Relaxed structures from a DFT study of Te on Si's site at the 30° Shockley partial in Si (Fd-3m)

They can include metastable forms and reference structures, such as a clean host or a free molecule. Learned potentials proposed many of the starting structures, and made any amorphous part.

The defect in the dipole's cell (Si575Te), relaxed in r2SCAN:
576
Lattice="20.5541 -18.8822 0.9265 19.5229 18.8822 -0.7957 0 0 15.3992" pbc="T T T"
Si 11.989 9.021 -0.324
Si 27.57 9.823 -0.254
Si 16.503 5.886 -0.153
Si 25.392 6.667 -0.162
Si 25.366 9.017 -0.178
Si 14.228 9.808 -0.21
Si 14.249 12.178 -0.198
Si 16.555 3.53 -0.084
Si 23.243 3.527 -0.059
Si 23.181 5.88 -0.118
Si 18.728 6.667 -0.122
Si 18.706 9.024 -0.142
Si 20.929 9.806 -0.134
Si 20.934 12.164 -0.109
Si 23.154 12.949 -0.132
Si 16.49 12.956 -0.122
Si 23.185 15.306 -0.068
Si 21.033 2.739 -0.04
Si 16.54 15.317 -0.045
Si 18.784 16.108 -0.023
Si 12.381 -0.41 0.143
Si 18.93 -0.397 0.086
Si 14.555 0.388 0.07
Si 21.138 0.385 0.071
Te 32.001 -0.541 0.191
Si 12.422 -2.776 0.268
Si 25.781 -2.747 0.257
Si 28.051 -6.711 0.396
Si 10.287 -6.03 0.44
Si 10.283 -3.722 0.438
Si 30.253 -3.572 0.422
Si 30.279 -5.931 0.496
Si 8.048 -6.727 0.56
Si 32.537 -2.965 0.687
Si 5.87 -2.772 0.671
Si 5.941 -0.392 0.847
Si 3.773 0.407 0.939
Si 39.499 -0.406 1.083
Si 37.295 0.403 1.145
Si 4.056 2.761 1.162
Si 6.327 3.524 1.242
Si 6.372 5.888 1.318
Si 33.141 3.632 1.474
Si 33.145 5.967 1.482
Si 8.623 6.638 1.517
Si 28.715 6.707 1.624
Si 28.694 9.049 1.64
Si 10.873 9.826 1.577
Si 9.182 -0.622 1.717
Si 10.951 2.692 1.68
Si 30.969 2.823 1.715
Si 13.137 5.875 1.678
Si 26.518 5.888 1.749
Si 15.355 9.028 1.727
Si 13.176 3.513 1.761
Si 26.575 3.533 1.807
Si 19.848 5.88 1.811
Si 15.368 6.666 1.755
Si 22.065 6.662 1.805
Si 22.039 9.016 1.787
Si 17.587 9.81 1.778
Si 24.255 9.799 1.754
Si 24.252 12.148 1.774
Si 17.6 12.17 1.803
Si 19.83 12.955 1.823
Si 17.688 2.743 1.863
Si 24.373 2.74 1.863
Si 19.906 3.525 1.871
Si 19.874 15.313 1.893
Si 22.102 16.106 1.879
Si 15.604 -0.399 2.043
Si 22.303 -0.4 1.983
Si 29.06 -0.334 2.033
Si 11.245 0.367 2.039
Si 17.811 0.39 2.006
Si 24.518 0.386 1.95
Si 17.944 -16.109 2.102
Si 20.175 -15.318 2.08
Si 20.189 -3.532 2.114
Si 15.729 -2.752 2.129
Si 22.408 -2.753 2.119
Si 20.233 -12.96 2.153
Si 22.465 -12.179 2.167
Si 15.83 -12.141 2.206
Si 15.826 -9.795 2.232
Si 22.486 -9.818 2.197
Si 18.043 -9.017 2.193
Si 24.719 -9.041 2.243
Si 18.021 -6.666 2.18
Si 24.714 -6.676 2.223
Si 13.572 -5.901 2.245
Si 20.239 -5.886 2.17
Si 13.529 -3.549 2.194
Si 26.931 -3.519 2.22
Si 26.948 -5.889 2.299
Si 9.166 -2.881 2.329
Si 29.164 -2.697 2.302
Si 29.195 -9.863 2.4
Si 11.389 -9.059 2.354
Si 11.376 -6.722 2.374
Si 31.434 -6.676 2.461
Si 6.94 -5.955 2.501
Si 6.957 -3.617 2.545
Si 31.228 0.619 2.546
Si 33.669 -5.873 2.625
Si 33.717 -3.481 2.709
Si 7.249 0.364 2.694
Si 35.967 -2.72 2.788
Si 2.699 -0.408 2.856
Si 0.506 0.4 2.906
Si 36.003 -0.341 2.973
Si 7.475 2.703 3.15
Si 33.788 0.558 3.217
Si 34.191 2.857 3.401
Si 32.033 6.725 3.434
Si 9.747 3.428 3.536
Si 9.752 5.818 3.476
Si 11.992 9.022 3.528
Si 29.82 3.694 3.581
Si 29.801 6.009 3.559
Si 11.989 6.642 3.576
Si 14.224 9.825 3.631
Si 27.584 9.812 3.588
Si 14.236 12.203 3.64
Si 14.323 2.734 3.727
Si 27.677 2.761 3.739
Si 16.498 5.881 3.695
Si 23.19 5.88 3.726
Si 18.724 6.664 3.726
Si 25.401 6.671 3.678
Si 18.706 9.022 3.704
Si 25.371 9.022 3.667
Si 20.931 9.807 3.713
Si 20.941 12.165 3.735
Si 16.478 12.976 3.715
Si 23.164 12.95 3.714
Si 21.039 2.741 3.804
Si 16.549 3.524 3.766
Si 23.249 3.525 3.782
Si 16.52 15.343 3.784
Si 23.208 15.308 3.774
Si 18.764 16.118 3.822
Si 18.97 -0.395 3.92
Si 25.583 -0.399 3.915
Si 14.444 0.385 3.95
Si 21.177 0.388 3.9
Si 27.772 0.395 3.867
Si 21.264 -16.115 3.994
Si 23.509 -15.323 4.019
Si 19.064 -2.748 4.028
Si 12.229 -0.428 4.048
Si 16.885 -15.283 4.06
Si 23.571 -12.964 4.094
Si 16.919 -12.933 4.118
Si 19.138 -12.158 4.088
Si 19.149 -9.804 4.117
Si 21.372 -9.027 4.119
Si 21.356 -6.671 4.104
Si 16.906 -5.887 4.107
Si 23.582 -5.896 4.132
Si 16.854 -3.536 4.053
Si 23.538 -3.539 4.066
Si 12.416 -2.773 4.124
Si 25.762 -2.749 4.105
Si 25.814 -12.191 4.159
Si 25.842 -9.824 4.181
Si 14.715 -9.022 4.168
Si 14.695 -6.673 4.158
Si 12.509 -9.826 4.25
Si 28.083 -9.045 4.297
Si 28.092 -6.665 4.251
Si 10.244 -5.91 4.295
Si 10.224 -3.549 4.3
Si 30.344 -3.453 4.293
Si 8.046 -6.724 4.408
Si 30.329 -5.843 4.352
Si 5.912 -2.793 4.511
Si 6.124 -0.431 4.632
Si 32.614 -2.7 4.653
Si 3.916 0.39 4.736
Si 39.407 -0.392 4.914
Si 37.183 0.413 4.946
Si 30.917 0.631 4.989
Si 4.078 2.754 4.997
Si 6.342 3.517 5.074
Si 32.968 -0.39 5.157
Si 6.383 5.884 5.157
Si 33.115 3.684 5.318
Si 33.13 6.004 5.361
Si 8.63 6.64 5.361
Si 10.874 9.836 5.424
Si 10.925 2.677 5.544
Si 30.927 2.91 5.463
Si 13.13 5.863 5.53
Si 28.701 6.727 5.514
Si 28.688 9.063 5.509
Si 13.163 3.496 5.615
Si 26.506 5.9 5.604
Si 15.363 6.662 5.6
Si 22.068 6.662 5.649
Si 15.353 9.028 5.566
Si 22.04 9.015 5.633
Si 17.586 9.811 5.62
Si 24.255 9.796 5.602
Si 24.248 12.145 5.627
Si 17.601 12.174 5.635
Si 17.693 2.743 5.707
Si 24.357 2.744 5.719
Si 19.91 3.525 5.717
Si 26.553 3.547 5.655
Si 19.851 5.88 5.656
Si 19.833 12.956 5.662
Si 19.882 15.315 5.724
Si 22.111 16.108 5.713
Si 15.639 -0.4 5.847
Si 28.951 -0.357 5.794
Si 17.838 0.391 5.825
Si 24.471 0.39 5.831
Si 20.172 -15.32 5.935
Si 22.27 -0.4 5.855
Si 17.94 -16.113 5.96
Si 20.23 -12.961 6.004
Si 22.461 -12.176 6.02
Si 22.485 -9.816 6.047
Si 18.042 -9.015 6.047
Si 18.018 -6.664 6.036
Si 20.236 -5.886 6.023
Si 13.536 -3.552 6.042
Si 20.184 -3.532 5.966
Si 15.735 -2.752 5.97
Si 22.402 -2.753 5.971
Si 11.092 0.347 5.989
Si 15.826 -12.135 6.061
Si 15.825 -9.79 6.087
Si 24.719 -9.038 6.094
Si 24.714 -6.675 6.072
Si 13.577 -5.903 6.088
Si 26.948 -5.886 6.147
Si 26.919 -3.518 6.068
Si 29.151 -2.696 6.147
Si 29.201 -9.859 6.248
Si 11.387 -9.058 6.18
Si 11.378 -6.722 6.175
Si 31.445 -6.663 6.312
Si 9.141 -2.872 6.306
Si 6.935 -5.959 6.355
Si 6.94 -3.622 6.422
Si 33.688 -5.896 6.499
Si 33.729 -3.526 6.575
Si 2.748 -0.402 6.632
Si 7.087 0.392 6.645
Si 35.988 -2.754 6.661
Si 0.546 0.402 6.682
Si 36.161 -0.391 6.924
Si 9.139 -0.62 6.96
Si 7.445 2.721 7.018
Si 33.971 0.436 7.087
Si 34.16 2.801 7.192
Si 9.745 5.824 7.328
Si 32.017 6.758 7.299
Si 9.732 3.436 7.39
Si 29.833 3.6 7.432
Si 29.817 5.949 7.417
Si 11.985 6.641 7.424
Si 11.994 9.02 7.373
Si 27.568 9.827 7.442
Si 16.506 5.884 7.539
Si 25.388 6.672 7.533
Si 18.707 9.025 7.55
Si 25.363 9.021 7.52
Si 14.234 9.802 7.482
Si 14.261 12.17 7.492
Si 14.337 2.732 7.573
Si 27.657 2.775 7.586
Si 16.558 3.528 7.612
Si 23.236 3.529 7.636
Si 23.179 5.882 7.579
Si 18.73 6.667 7.573
Si 20.932 9.806 7.561
Si 20.935 12.164 7.583
Si 23.155 12.949 7.563
Si 16.5 12.951 7.568
Si 16.559 15.311 7.634
Si 23.186 15.305 7.625
Si 27.811 0.424 7.696
Si 21.028 2.741 7.657
Si 18.801 16.106 7.67
Si 21.283 -16.117 7.834
Si 12.383 -0.411 7.843
Si 18.928 -0.395 7.782
Si 25.615 -0.395 7.758
Si 14.558 0.387 7.77
Si 21.135 0.387 7.763
Si 16.86 -15.305 7.906
Si 23.524 -15.327 7.857
Si 23.578 -12.967 7.936
Si 19.132 -12.168 7.938
Si 16.846 -3.531 7.906
Si 23.535 -3.537 7.916
Si 19.055 -2.748 7.88
Si 16.909 -12.948 7.969
Si 25.821 -12.198 8.003
Si 19.147 -9.811 7.966
Si 25.844 -9.829 8.028
Si 14.708 -9.019 8.022
Si 21.371 -9.03 7.969
Si 14.684 -6.671 8.013
Si 21.356 -6.673 7.953
Si 16.896 -5.884 7.959
Si 23.583 -5.894 7.981
Si 12.423 -2.777 7.967
Si 25.76 -2.747 7.956
Si 12.488 -9.787 8.111
Si 28.083 -9.048 8.145
Si 28.087 -6.667 8.1
Si 10.287 -6.03 8.139
Si 10.282 -3.722 8.138
Si 30.327 -3.453 8.143
Si 30.322 -5.844 8.199
Si 8.047 -6.724 8.258
Si 5.871 -2.775 8.367
Si 32.596 -2.717 8.499
Si 5.938 -0.393 8.535
Si 3.77 0.408 8.621
Si 39.57 -0.41 8.75
Si 37.393 0.4 8.792
Si 32.802 -0.373 8.946
Si 4.059 2.76 8.857
Si 6.328 3.524 8.939
Si 6.374 5.888 9.015
Si 33.113 3.633 9.149
Si 33.131 5.969 9.19
Si 8.624 6.638 9.214
Si 28.693 6.739 9.338
Si 28.684 9.073 9.349
Si 10.875 9.827 9.27
Si 9.177 -0.622 9.416
Si 10.95 2.69 9.378
Si 30.906 2.9 9.372
Si 13.139 5.87 9.374
Si 15.372 6.655 9.449
Si 15.363 9.013 9.416
Si 13.177 3.509 9.459
Si 26.549 3.551 9.513
Si 19.848 5.882 9.511
Si 26.503 5.904 9.454
Si 22.066 6.663 9.506
Si 22.038 9.017 9.487
Si 17.592 9.802 9.473
Si 24.254 9.8 9.455
Si 24.25 12.149 9.474
Si 17.609 12.162 9.494
Si 19.837 12.949 9.52
Si 17.689 2.745 9.564
Si 24.353 2.746 9.568
Si 19.907 3.526 9.573
Si 19.885 15.306 9.587
Si 22.11 16.104 9.577
Si 15.608 -0.397 9.744
Si 22.273 -0.4 9.691
Si 28.829 -0.374 9.674
Si 11.242 0.365 9.738
Si 17.817 0.392 9.707
Si 24.472 0.391 9.665
Si 17.97 -16.113 9.792
Si 20.191 -15.316 9.775
Si 20.24 -12.959 9.85
Si 20.181 -3.534 9.814
Si 22.398 -2.753 9.82
Si 15.731 -2.75 9.83
Si 22.47 -12.178 9.865
Si 15.822 -12.145 9.909
Si 15.823 -9.798 9.934
Si 22.487 -9.819 9.896
Si 18.039 -9.02 9.894
Si 24.719 -9.043 9.942
Si 18.017 -6.668 9.881
Si 24.709 -6.68 9.921
Si 13.572 -5.897 9.947
Si 20.235 -5.888 9.87
Si 13.53 -3.545 9.895
Si 26.904 -3.529 9.92
Si 30.891 0.634 9.938
Si 26.941 -5.894 9.997
Si 9.164 -2.881 10.028
Si 29.128 -2.705 9.999
Si 29.199 -9.862 10.097
Si 11.383 -9.046 10.065
Si 11.373 -6.711 10.08
Si 31.45 -6.673 10.152
Si 6.94 -5.957 10.203
Si 6.955 -3.617 10.245
Si 33.7 -5.92 10.331
Si 33.748 -3.555 10.392
Si 7.238 0.362 10.391
Si 36.011 -2.778 10.489
Si 2.721 -0.409 10.551
Si 0.538 0.399 10.596
Si 36.307 -0.424 10.692
Si 34.16 0.404 10.703
Si 7.471 2.7 10.848
Si 34.205 2.773 11.005
Si 32.027 6.726 11.137
Si 9.745 3.423 11.234
Si 9.75 5.813 11.173
Si 11.992 9.011 11.22
Si 29.798 3.718 11.274
Si 29.79 6.028 11.264
Si 11.988 6.633 11.272
Si 14.235 9.784 11.327
Si 27.58 9.816 11.303
Si 14.261 12.143 11.329
Si 14.323 2.734 11.428
Si 27.66 2.768 11.434
Si 16.499 5.881 11.397
Si 23.188 5.882 11.433
Si 18.725 6.664 11.428
Si 25.397 6.675 11.389
Si 18.706 9.022 11.406
Si 25.368 9.026 11.373
Si 20.931 9.806 11.415
Si 20.941 12.164 11.438
Si 16.494 12.94 11.42
Si 23.164 12.95 11.416
Si 21.038 2.742 11.511
Si 16.55 3.524 11.468
Si 23.247 3.527 11.494
Si 16.548 15.3 11.486
Si 23.208 15.308 11.477
Si 18.785 16.102 11.524
Si 18.969 -0.393 11.629
Si 25.538 -0.4 11.63
Si 14.445 0.386 11.65
Si 21.176 0.39 11.618
Si 27.711 0.4 11.578
Si 21.275 -16.115 11.691
Si 16.887 -15.308 11.74
Si 23.516 -15.323 11.718
Si 19.064 -2.747 11.731
Si 12.228 -0.426 11.748
Si 16.919 -12.952 11.811
Si 23.574 -12.965 11.793
Si 19.138 -12.168 11.784
Si 19.146 -9.812 11.814
Si 21.369 -9.033 11.817
Si 21.351 -6.676 11.803
Si 16.906 -5.887 11.808
Si 23.576 -5.9 11.829
Si 16.854 -3.535 11.755
Si 23.526 -3.543 11.766
Si 12.415 -2.771 11.825
Si 25.744 -2.75 11.806
Si 25.817 -12.193 11.858
Si 25.842 -9.826 11.879
Si 14.714 -9.021 11.869
Si 14.695 -6.672 11.859
Si 28.092 -6.669 11.945
Si 12.508 -9.825 11.954
Si 28.083 -9.049 11.994
Si 10.24 -5.904 11.999
Si 30.332 -5.853 12.037
Si 10.221 -3.545 12.002
Si 30.347 -3.462 11.974
Si 8.043 -6.72 12.116
Si 5.912 -2.794 12.214
Si 32.637 -2.739 12.301
Si 6.12 -0.431 12.338
Si 3.91 0.388 12.447
Si 30.963 0.601 12.376
Si 33.047 -0.395 12.557
Si 39.5 -0.411 12.634
Si 37.313 0.394 12.68
Si 4.075 2.751 12.701
Si 6.34 3.512 12.775
Si 6.38 5.879 12.857
Si 33.138 3.609 12.964
Si 33.143 5.951 13.031
Si 30.945 2.844 13.092
Si 8.627 6.632 13.059
Si 10.871 9.817 13.117
Si 10.922 2.677 13.244
Si 13.128 5.863 13.23
Si 28.71 6.711 13.234
Si 28.693 9.052 13.22
Si 13.161 3.497 13.315
Si 26.511 5.894 13.311
Si 15.362 6.657 13.306
Si 15.354 9.021 13.276
Si 22.038 9.016 13.338
Si 17.587 9.805 13.328
Si 24.253 9.797 13.307
Si 24.247 12.146 13.331
Si 29.032 -0.364 13.41
Si 17.692 2.744 13.412
Si 24.367 2.741 13.428
Si 19.909 3.527 13.422
Si 26.566 3.54 13.367
Si 19.849 5.881 13.36
Si 22.066 6.663 13.354
Si 17.604 12.166 13.35
Si 19.834 12.952 13.37
Si 19.883 15.31 13.437
Si 22.112 16.107 13.421
Si 15.638 -0.399 13.549
Si 17.835 0.393 13.53
Si 17.953 -16.117 13.649
Si 20.18 -15.319 13.631
Si 22.282 -0.399 13.574
Si 24.49 0.388 13.567
Si 20.234 -12.961 13.701
Si 22.463 -12.177 13.718
Si 22.484 -9.817 13.745
Si 18.04 -9.021 13.745
Si 18.018 -6.668 13.735
Si 20.236 -5.888 13.723
Si 13.535 -3.551 13.742
Si 20.185 -3.533 13.668
Si 15.734 -2.752 13.671
Si 22.404 -2.753 13.677
Si 11.09 0.347 13.689
Si 15.827 -12.149 13.75
Si 15.824 -9.8 13.782
Si 24.718 -9.041 13.792
Si 24.712 -6.678 13.767
Si 13.576 -5.903 13.788
Si 26.945 -5.892 13.839
Si 26.917 -3.522 13.756
Si 29.153 -2.714 13.823
Si 29.196 -9.87 13.944
Si 11.387 -9.059 13.882
Si 11.377 -6.723 13.876
Si 31.436 -6.688 14.001
Si 9.14 -2.87 14.008
Si 6.933 -5.957 14.061
Si 6.939 -3.62 14.127
Si 33.697 -5.965 14.167
Si 33.749 -3.616 14.197
Si 35.995 -2.802 14.349
Si 7.085 0.392 14.35
Si 2.749 -0.405 14.36
Si 0.547 0.395 14.428
Si 34.09 0.446 14.486
Si 36.225 -0.447 14.6
Si 9.138 -0.619 14.662
Si 7.444 2.721 14.72
Si 34.161 2.792 14.885
Si 9.744 5.823 15.029
Si 32.035 6.724 14.978
Si 9.731 3.436 15.091
Si 29.896 3.503 15.129
Si 29.852 5.878 15.111
Si 11.984 6.642 15.125
Si 14.335 2.734 15.274
Si 27.697 2.747 15.283
Si 27.967 0.407 15.407
Si 21.274 -16.119 15.54
Si 25.72 -0.394 15.464
Si 16.864 -15.314 15.595
Si 23.517 -15.332 15.561
Si 23.57 -12.974 15.638
Si 19.132 -12.171 15.635
Si 16.846 -3.534 15.606
Si 23.55 -3.532 15.616
Si 19.056 -2.749 15.581
Si 16.909 -12.953 15.663
Si 25.812 -12.211 15.703
Si 19.147 -9.813 15.665
Si 25.83 -9.847 15.727
Si 14.709 -9.026 15.717
Si 21.372 -9.03 15.668
Si 14.684 -6.677 15.71
Si 21.361 -6.672 15.653
Si 16.896 -5.887 15.658
Si 23.589 -5.892 15.68
Si 12.495 -9.812 15.799
Si 28.065 -9.079 15.843
